Relaxed crystal structures

In4Bi3Sb (P-43m), relaxed in r2SCAN+rVV10:
{"group": "P-43m", "cell": {"a": 6.665}, "sites": [["In", "4e", 0.2466, 0.2466, 0.2466], ["Bi", "3c", 0, 0.5, 0.5], ["Sb", "1a", 0, 0, 0]]}

In4Bi3Sb (P4mm), relaxed in r2SCAN+rVV10:
{"group": "P4mm", "cell": {"a": 6.877, "c": 5.097}, "sites": [["In", "4d", 0.248, 0.248, 0], ["Sb", "1a", 0, 0, 0.3472], ["Bi", "1b", 0.5, 0.5, 0.3675], ["Bi", "2c", 0.5, 0, 0.6335]]}

In4Bi3Sb (Fm-3m), relaxed in r2SCAN+rVV10:
{"group": "Fm-3m", "cell": {"a": 13.005}, "sites": [["In", "32f", 0.1255, 0.1255, 0.1255], ["Bi", "24e", 0.2771, 0, 0], ["Sb", "8c", 0.25, 0.25, 0.25]]}

PbIn4Te3 (I4/mcm), relaxed in r2SCAN+rVV10:
{"group": "I4/mcm", "cell": {"a": 8.74, "c": 12.788}, "sites": [["In", "16l", 0.1466, 0.6466, 0.1645], ["Pb", "4c", 0, 0, 0], ["Te", "4a", 0, 0, 0.25], ["Te", "8h", 0.3372, 0.8372, 0]]}

PdPt3In4 (R3), relaxed in r2SCAN+rVV10:
{"group": "R3", "cell": {"a": 7.363, "c": 9.041}, "sites": [["Pd", "3a", 0, 0, 0.15], ["Pt", "9b", 0.0638, 0.634, 0.284], ["In", "3a", 0, 0, 0.8424], ["In", "9b", 0.6056, 0.7093, 0.0541]]}

TlIn4Bi3 (I4/mcm), relaxed in r2SCAN+rVV10:
{"group": "I4/mcm", "cell": {"a": 8.329, "c": 13.299}, "sites": [["In", "16l", 0.1473, 0.6473, 0.1672], ["Tl", "4c", 0, 0, 0], ["Bi", "4a", 0, 0, 0.25], ["Bi", "8h", 0.3571, 0.8571, 0]]}

In5Bi3 (I4/mcm), relaxed in r2SCAN+rVV10:
{"group": "I4/mcm", "cell": {"a": 8.423, "c": 12.704}, "sites": [["In", "16l", 0.1449, 0.6449, 0.1662], ["In", "4c", 0, 0, 0], ["Bi", "4a", 0, 0, 0.25], ["Bi", "8h", 0.3455, 0.8455, 0]]}

In4PbBi3 (P4mm), relaxed in r2SCAN+rVV10:
{"group": "P4mm", "cell": {"a": 6.839, "c": 5.138}, "sites": [["In", "4d", 0.2449, 0.2449, 0], ["Pb", "1a", 0, 0, 0.4176], ["Bi", "1b", 0.5, 0.5, 0.3576], ["Bi", "2c", 0.5, 0, 0.6182]]}
